Relaxed surfaces of LiMgSb (P63mc)

Miller indices refer to the conventional cell with roughly a = 4.7 Å, c = 7.4 Å. A slab's termination, or an adsorbate's site, needn't be the most stable one. Unless it was free, the lattice is the bulk crystal's, which may come from another functional.

A (0001) slab (4 Li, 4 Mg and 4 Sb atoms), relaxed in r2SCAN+rVV10 with the first 6 atoms held:
12
Lattice="4.6464 0 0 -2.3232 4.0239 0 0 0 27.7638" pbc="T T F"
Mg 2.323 1.341 11.022
Sb 0 2.683 12.014
Li 0 0 12.879
Mg 0 2.683 14.885
Sb 2.323 1.341 15.877
Li 0 0 16.741
Mg 0 2.683 7.637
Sb 2.323 1.341 8.11
Li 0 0 9.471
Mg 2.323 1.341 18.815
Sb 0 2.683 19.678
Li 0 0 20.569

A (10-11) slab (8 Li, 8 Mg and 8 Sb atoms), relaxed in r2SCAN+rVV10 with the first 9 atoms held:
24
Lattice="4.6464 0 0 2.3232 8.7102 0 0 0 28.263" pbc="T T F"
Li 2.323 5.774 12.181
Sb 2.323 0.342 12.376
Sb 4.646 4.387 12.971
Mg 2.323 2.888 13.703
Li 4.646 0.489 13.966
Mg 4.646 6.933 14.298
Li 4.646 3.915 15.75
Sb 2.323 7.193 15.945
Sb 2.323 2.528 16.54
Mg 2.315 3.828 8.137
Sb 4.635 2.382 8.747
Li 4.649 7.898 8.78
Sb 2.327 6.4 9.282
Mg 4.645 4.933 10.205
Mg 4.646 0.251 10.741
Li 2.323 2.522 10.713
Li 4.647 7.143 17.37
Mg 4.646 1.042 17.469
Mg 2.324 5.06 17.863
Sb 4.646 5.347 19.535
Li 2.323 2.543 19.825
Mg 4.649 8.131 20.194
Sb 4.65 0.837 20.317
Li 2.325 6.44 20.572
